Relaxed structures: Cu2CoI4

In Cu2CoI4, every Co atom was replaced by Mg, Mn, Fe or Ni. Each began in the structure of Cu2CoI4, and the atoms and the lattice relaxed within its symmetry.

Cu2CoI4 (I-42m), spin-polarized, relaxed in r2SCAN:
{"group": "I-42m", "cell": {"a": 6.05, "c": 11.815}, "sites": [["Co", "2a", 0, 0, 0], ["Cu", "4d", 0, 0.5, 0.25], ["I", "8i", 0.2499, 0.2499, 0.6239]]}

Cu2CoI4 (I-42m), spin-polarized, relaxed in HSE06:
{"group": "I-42m", "cell": {"a": 6.159, "c": 11.948}, "sites": [["Co", "2a", 0, 0, 0], ["Cu", "4d", 0, 0.5, 0.25], ["I", "8i", 0.248, 0.248, 0.1246]]}

Cu2CoI4 (I-42m), spin-polarized, relaxed in HISS:
{"group": "I-42m", "cell": {"a": 6.131, "c": 11.925}, "sites": [["Co", "2a", 0, 0, 0], ["Cu", "4d", 0, 0.5, 0.25], ["I", "8i", 0.2499, 0.2499, 0.6239]]}

Cu2MgI4 (I-42m), relaxed in HISS:
{"group": "I-42m", "cell": {"a": 6.157, "c": 12.292}, "sites": [["Cu", "4d", 0, 0.5, 0.25], ["I", "8i", 0.2422, 0.2422, 0.6277], ["Mg", "2a", 0, 0, 0]]}

Cu2MnI4 (I-42m), spin-polarized, relaxed in r2SCAN:
{"group": "I-42m", "cell": {"a": 6.09, "c": 12.164}, "sites": [["Cu", "4d", 0, 0.5, 0.25], ["I", "8i", 0.2419, 0.2419, 0.6276], ["Mn", "2a", 0, 0, 0]]}

Cu2MnI4 (I-42m), spin-polarized, relaxed in HSE06:
{"group": "I-42m", "cell": {"a": 6.178, "c": 12.311}, "sites": [["Cu", "4d", 0, 0.5, 0.25], ["I", "8i", 0.2449, 0.2449, 0.6281], ["Mn", "2a", 0, 0, 0]]}

Cu2MnI4 (I-42m), spin-polarized, relaxed in HISS:
{"group": "I-42m", "cell": {"a": 6.149, "c": 12.284}, "sites": [["Cu", "4d", 0, 0.5, 0.25], ["I", "8i", 0.2424, 0.2424, 0.6276], ["Mn", "2a", 0, 0, 0]]}

Cu2FeI4 (I-42m), spin-polarized, relaxed in r2SCAN:
{"group": "I-42m", "cell": {"a": 6.051, "c": 12.063}, "sites": [["Cu", "4d", 0, 0.5, 0.25], ["Fe", "2a", 0, 0, 0], ["I", "8i", 0.2487, 0.2487, 0.6261]]}

Cu2FeI4 (I-42m), spin-polarized, relaxed in HISS:
{"group": "I-42m", "cell": {"a": 6.128, "c": 12.175}, "sites": [["Cu", "4d", 0, 0.5, 0.25], ["Fe", "2a", 0, 0, 0], ["I", "8i", 0.2483, 0.2483, 0.6262]]}

Cu2NiI4 (I-42m), spin-polarized, relaxed in r2SCAN:
{"group": "I-42m", "cell": {"a": 6.005, "c": 11.604}, "sites": [["Cu", "4d", 0, 0.5, 0.25], ["I", "8i", 0.2479, 0.2479, 0.6211], ["Ni", "2a", 0, 0, 0]]}

Cu2MnI4 (I-42m), held on the lattice of Cu2CoI4, spin-polarized, relaxed in PBEsol:
{"group": "I-42m", "cell": {"a": 5.915, "c": 11.56}, "sites": [["Cu", "4d", 0, 0.5, 0.25], ["I", "8i", 0.234, 0.234, 0.6231], ["Mn", "2a", 0, 0, 0]]}

Cu2MnI4 (I-42m), held on the lattice of Cu2CoI4, spin-polarized, relaxed in r2SCAN:
{"group": "I-42m", "cell": {"a": 6.05, "c": 11.815}, "sites": [["Cu", "4d", 0, 0.5, 0.25], ["I", "8i", 0.2372, 0.2372, 0.6254], ["Mn", "2a", 0, 0, 0]]}

Cu2MnI4 (I-42m), held on the lattice of Cu2CoI4, spin-polarized, relaxed in HSE06:
{"group": "I-42m", "cell": {"a": 6.161, "c": 11.946}, "sites": [["Cu", "4d", 0, 0.5, 0.25], ["I", "8i", 0.2405, 0.2405, 0.6261], ["Mn", "2a", 0, 0, 0]]}

Cu2MnI4 (I-42m), held on the lattice of Cu2CoI4, spin-polarized, relaxed in HISS:
{"group": "I-42m", "cell": {"a": 6.132, "c": 11.924}, "sites": [["Cu", "4d", 0, 0.5, 0.25], ["I", "8i", 0.2382, 0.2382, 0.6255], ["Mn", "2a", 0, 0, 0]]}
